Relaxed surfaces of KIr2Si2 (I4/mmm)

Miller indices refer to the conventional cell with roughly a = 4.1 Å, c = 11.2 Å. A slab's termination, or an adsorbate's site, needn't be the most stable one. Unless it was free, the lattice is the bulk crystal's, which may come from another functional.

A (001) slab with CO added as an adsorbate (CIr8K4OSi8), relaxed in r2SCAN with the first 13 atoms held:
22
Lattice="5.819 0 0 0 5.819 0 0 0 26.4922" pbc="T T F"
K 0 0 6.523
Si 2.91 0 8.275
Si 0 2.91 8.275
Ir 1.462 1.462 9.43
Ir 4.358 1.462 9.43
Ir 1.462 4.358 9.43
Ir 4.358 4.358 9.43
Si 0 0 10.617
Si 2.91 2.91 10.651
K 2.91 0 11.996
K 0 2.91 11.996
Si 0 0 13.342
Si 2.91 2.91 13.375
Ir 1.452 1.445 14.565
Ir 4.368 1.446 14.566
Ir 1.454 4.376 14.56
Ir 4.368 4.375 14.562
Si 0.003 2.914 15.703
Si 2.909 5.816 15.726
K 2.911 2.886 17.556
C 0.272 3.59 18.543
O 5.083 3.868 19.018

A (001) slab with CO added as an adsorbate (CIr8K4OSi8), relaxed in r2SCAN with the first 13 atoms held:
22
Lattice="5.819 0 0 0 5.819 0 0 0 26.4922" pbc="T T F"
K 0 0 6.523
Si 2.91 0 8.275
Si 0 2.91 8.275
Ir 1.462 1.462 9.43
Ir 4.358 1.462 9.43
Ir 1.462 4.358 9.43
Ir 4.358 4.358 9.43
Si 0 0 10.617
Si 2.91 2.91 10.651
K 2.91 0 11.996
K 0 2.91 11.996
Si 0 0 13.342
Si 2.91 2.91 13.375
Ir 1.448 1.448 14.567
Ir 4.371 1.449 14.564
Ir 1.449 4.372 14.564
Ir 4.371 4.372 14.557
Si 5.816 2.915 15.717
Si 2.914 5.816 15.717
K 2.894 2.898 17.545
C 4.942 4.89 18.428
O 5.742 5.673 18.623
